Relaxed surfaces of Sc5Si3 (P63/mcm)

Miller indices refer to the conventional cell with roughly a = 7.9 Å, c = 5.8 Å. A slab's termination, or an adsorbate's site, needn't be the most stable one. Unless it was free, the lattice is the bulk crystal's, which may come from another functional.

A (0001) slab (20 Sc and 12 Si atoms), relaxed in RPBE:
32
Lattice="7.9571 0 0 -3.9785 6.891 0 0 0 26.677" pbc="T T F"
Sc 3.979 2.297 7.57
Si 4.85 0.08 8.899
Si 1.623 2.651 8.899
Si 5.462 4.16 8.899
Sc -0.987 1.758 9.142
Sc 2.949 5.157 9.142
Sc -1.962 6.867 9.142
Sc 0 4.594 10.242
Sc 3.979 2.297 10.462
Sc 6.002 0.007 11.899
Sc 0.983 1.69 11.899
Si -1.55 2.719 11.859
Si 2.399 4.189 11.859
Sc 4.95 5.194 11.899
Si -0.849 6.874 11.859
Sc 0 4.594 13.282
Sc 3.979 2.297 13.395
Si 4.828 0.017 14.818
Sc -0.972 1.697 14.778
Si 1.579 2.702 14.818
Si 5.529 4.172 14.818
Sc 2.995 5.201 14.778
Sc -2.023 6.884 14.778
Sc 0 4.594 16.215
Sc 3.979 2.297 16.435
Sc 5.941 0.024 17.535
Sc 1.029 1.734 17.535
Sc 4.966 5.133 17.535
Si -1.484 2.731 17.778
Si 2.356 4.241 17.778
Si -0.872 6.811 17.778
Sc 0 4.594 19.107

A (0001) slab with O added as an adsorbate (1 O, 20 Sc and 12 Si atoms), relaxed in RPBE with the first 17 atoms held:
33
Lattice="7.9571 0 0 -3.9785 6.891 0 0 0 26.677" pbc="T T F"
Sc 3.979 2.297 6.32
Si 4.85 0.08 7.649
Si 1.623 2.651 7.649
Si 5.462 4.16 7.649
Sc -0.987 1.758 7.892
Sc 2.949 5.157 7.892
Sc -1.962 6.867 7.892
Sc 0 4.594 8.992
Sc 3.979 2.297 9.212
Sc 6.002 0.007 10.649
Sc 0.983 1.69 10.649
Si -1.55 2.719 10.609
Si 2.399 4.189 10.609
Sc 4.95 5.194 10.649
Si -0.849 6.874 10.609
Sc 0 4.594 12.032
Sc 3.979 2.297 12.145
Sc -0.972 1.688 13.507
Sc 3.002 5.206 13.507
Sc -2.032 6.889 13.507
Si 4.824 0.018 13.57
Si 1.581 2.705 13.569
Si 5.529 4.169 13.57
Sc -0.001 4.595 14.959
Sc 3.975 2.299 15.229
Sc 6.116 0 16.425
Sc 0.913 1.593 16.424
Sc 4.894 5.303 16.425
Si -1.554 2.847 16.502
Si 2.287 4.128 16.504
Si -0.745 6.813 16.501
O 7.953 0.002 17.241
Sc -0.005 4.597 17.868

A (0001) slab with N added as an adsorbate (1 N, 20 Sc and 12 Si atoms), relaxed in RPBE with the first 23 atoms held:
33
Lattice="7.9571 0 0 -3.9785 6.891 0 0 0 26.677" pbc="T T F"
Sc 3.979 2.297 6.32
Si 4.85 0.08 7.649
Si 1.623 2.651 7.649
Si 5.462 4.16 7.649
Sc -0.987 1.758 7.892
Sc 2.949 5.157 7.892
Sc -1.962 6.867 7.892
Sc 0 4.594 8.992
Sc 3.979 2.297 9.212
Sc 6.002 0.007 10.649
Sc 0.983 1.69 10.649
Si -1.55 2.719 10.609
Si 2.399 4.189 10.609
Sc 4.95 5.194 10.649
Si -0.849 6.874 10.609
Sc 0 4.594 12.032
Sc 3.979 2.297 12.145
Sc -0.972 1.697 13.528
Sc 2.995 5.201 13.528
Sc -2.023 6.884 13.528
Si 4.828 0.017 13.568
Si 1.579 2.702 13.568
Si 5.529 4.172 13.568
Sc 0.001 4.594 14.978
Sc 3.978 2.296 15.237
Sc 6.093 0.024 16.511
Sc 0.954 1.601 16.511
Si -1.539 2.838 16.5
Si 2.289 4.136 16.504
Sc 4.889 5.263 16.509
Si -0.749 6.803 16.504
N 3.979 6.889 17.159
Sc 0 4.592 17.884

A (0001) slab with N added as an adsorbate (1 N, 20 Sc and 12 Si atoms), relaxed in RPBE with the first 23 atoms held:
33
Lattice="7.9571 0 0 -3.9785 6.891 0 0 0 26.677" pbc="T T F"
Sc 3.979 2.297 6.32
Si 4.85 0.08 7.649
Si 1.623 2.651 7.649
Si 5.462 4.16 7.649
Sc -0.987 1.758 7.892
Sc 2.949 5.157 7.892
Sc -1.962 6.867 7.892
Sc 0 4.594 8.992
Sc 3.979 2.297 9.212
Sc 6.002 0.007 10.649
Sc 0.983 1.69 10.649
Si -1.55 2.719 10.609
Si 2.399 4.189 10.609
Sc 4.95 5.194 10.649
Si -0.849 6.874 10.609
Sc 0 4.594 12.032
Sc 3.979 2.297 12.145
Sc -0.972 1.697 13.528
Sc 2.995 5.201 13.528
Sc -2.023 6.884 13.528
Si 4.828 0.017 13.568
Si 1.579 2.702 13.568
Si 5.529 4.172 13.568
Sc 0.061 4.462 15.009
Sc 3.964 2.448 15.202
Si -0.774 6.86 16.054
Sc 5.999 0.052 16.246
Sc -2.99 5.222 16.321
Sc 1.138 1.593 16.637
Si -1.456 2.758 16.651
Si 2.307 4.283 16.689
N -1.893 6.516 17.535
Sc -0.369 5.078 17.917

A (10-12) slab (30 Sc and 18 Si atoms), relaxed in RPBE:
48
Lattice="7.9571 0 0 0 14.9873 0 0 0 22.4528" pbc="T T F"
Si 1.391 0.682 7.578
Si 2.588 8.176 7.578
Sc 0.127 3.01 8.027
Sc 3.852 10.504 8.027
Sc 5.001 7.339 8.106
Sc 6.935 14.832 8.106
Si 7.131 5.709 8.55
Si 4.805 13.203 8.55
Sc 2.004 5.856 8.748
Sc 1.974 13.35 8.748
Sc 3.839 0.943 8.798
Sc 0.14 8.436 8.798
Sc 5.01 4.257 9.462
Sc 6.926 11.75 9.462
Si 2.43 3.308 9.618
Si 1.549 10.802 9.618
Si 6.339 1.876 9.964
Si 5.597 9.37 9.964
Sc 0.95 0.973 10.518
Sc 3.028 8.467 10.518
Sc 0.005 4.204 10.813
Sc 3.974 11.698 10.813
Si 0.888 6.915 11.226
Sc 6.031 6.915 11.226
Si 3.091 14.409 11.226
Sc 5.905 14.409 11.226
Sc 3.974 2.133 11.64
Sc 0.005 9.626 11.64
Sc 3.028 5.363 11.935
Sc 0.95 12.857 11.935
Si 5.597 4.461 12.489
Si 6.339 11.954 12.489
Si 1.549 3.029 12.835
Si 2.43 10.523 12.835
Sc 6.926 2.08 12.991
Sc 5.01 9.574 12.991
Sc 1.974 0.481 13.704
Sc 0.14 5.394 13.655
Sc 2.004 7.974 13.704
Sc 3.839 12.888 13.655
Si 4.805 0.628 13.902
Si 7.131 8.121 13.902
Sc 5.001 6.492 14.346
Sc 6.935 13.986 14.346
Sc 3.852 3.327 14.426
Sc 0.127 10.82 14.426
Si 2.588 5.655 14.875
Si 1.391 13.149 14.875

A (10-12) slab with N added as an adsorbate (1 N, 30 Sc and 18 Si atoms), relaxed in RPBE with the first 26 atoms held:
49
Lattice="7.9571 0 0 0 14.9873 0 0 0 22.4528" pbc="T T F"
Si 1.391 0.682 6.328
Si 2.588 8.176 6.328
Sc 0.127 3.01 6.777
Sc 3.852 10.504 6.777
Sc 5.001 7.339 6.856
Sc 6.935 14.832 6.856
Si 7.131 5.709 7.3
Si 4.805 13.203 7.3
Sc 3.839 0.943 7.548
Sc 2.004 5.856 7.498
Sc 0.14 8.436 7.548
Sc 1.974 13.35 7.498
Sc 5.01 4.257 8.212
Sc 6.926 11.75 8.212
Si 2.43 3.308 8.368
Si 1.549 10.802 8.368
Si 6.339 1.876 8.714
Si 5.597 9.37 8.714
Sc 0.95 0.973 9.268
Sc 3.028 8.467 9.268
Sc 0.005 4.204 9.563
Sc 3.974 11.698 9.563
Si 0.888 6.915 9.976
Sc 6.031 6.915 9.976
Si 3.091 14.409 9.976
Sc 5.905 14.409 9.976
Sc 3.979 2.125 10.397
Sc 0.038 9.612 10.398
Sc 3.021 5.345 10.69
Sc 0.98 12.856 10.683
Si 6.359 11.958 11.117
Si 5.599 4.451 11.243
Si 1.547 3.001 11.595
Si 2.411 10.56 11.661
Sc 6.935 2.048 11.761
Sc 5.037 9.732 11.924
Sc 0.139 5.385 12.403
Sc 1.985 0.43 12.469
Sc 2.016 7.986 12.459
Sc 3.979 12.793 12.475
Si 7.127 8.091 12.637
Si 4.811 0.611 12.655
N 5.918 11.8 12.981
Sc 4.99 6.497 13.085
Sc 6.879 13.804 13.123
Sc 3.84 3.31 13.18
Sc 7.816 10.802 13.216
Si 1.408 13.037 13.523
Si 2.584 5.649 13.621

A (10-12) slab with N added as an adsorbate (1 N, 30 Sc and 18 Si atoms), relaxed in RPBE with the first 26 atoms held:
49
Lattice="7.9571 0 0 0 14.9873 0 0 0 22.4528" pbc="T T F"
Si 1.391 0.682 6.328
Si 2.588 8.176 6.328
Sc 0.127 3.01 6.777
Sc 3.852 10.504 6.777
Sc 5.001 7.339 6.856
Sc 6.935 14.832 6.856
Si 7.131 5.709 7.3
Si 4.805 13.203 7.3
Sc 3.839 0.943 7.548
Sc 2.004 5.856 7.498
Sc 0.14 8.436 7.548
Sc 1.974 13.35 7.498
Sc 5.01 4.257 8.212
Sc 6.926 11.75 8.212
Si 2.43 3.308 8.368
Si 1.549 10.802 8.368
Si 6.339 1.876 8.714
Si 5.597 9.37 8.714
Sc 0.95 0.973 9.268
Sc 3.028 8.467 9.268
Sc 0.005 4.204 9.563
Sc 3.974 11.698 9.563
Si 0.888 6.915 9.976
Sc 6.031 6.915 9.976
Si 3.091 14.409 9.976
Sc 5.905 14.409 9.976
Sc 4.032 2.111 10.425
Sc 0.039 9.635 10.401
Sc 0.955 12.841 10.599
Sc 3.058 5.378 10.677
Si 6.351 11.955 11.185
Si 5.615 4.461 11.261
Si 1.626 3.076 11.487
Sc 4.967 9.604 11.737
Si 2.366 10.712 11.882
Sc 7.068 2.035 12.142
Sc 0.172 5.415 12.394
Sc 4.007 12.996 12.358
Sc 1.988 8.027 12.459
Sc 1.873 0.468 12.569
Si 7.097 8.09 12.602
Si 4.74 0.649 12.712
Sc 4.988 6.493 13.092
Sc 3.79 3.351 13.197
Sc 7.806 10.703 13.224
N 0.066 0.765 13.348
Sc 7.064 14.069 13.258
Si 1.552 12.715 13.38
Si 2.573 5.7 13.65
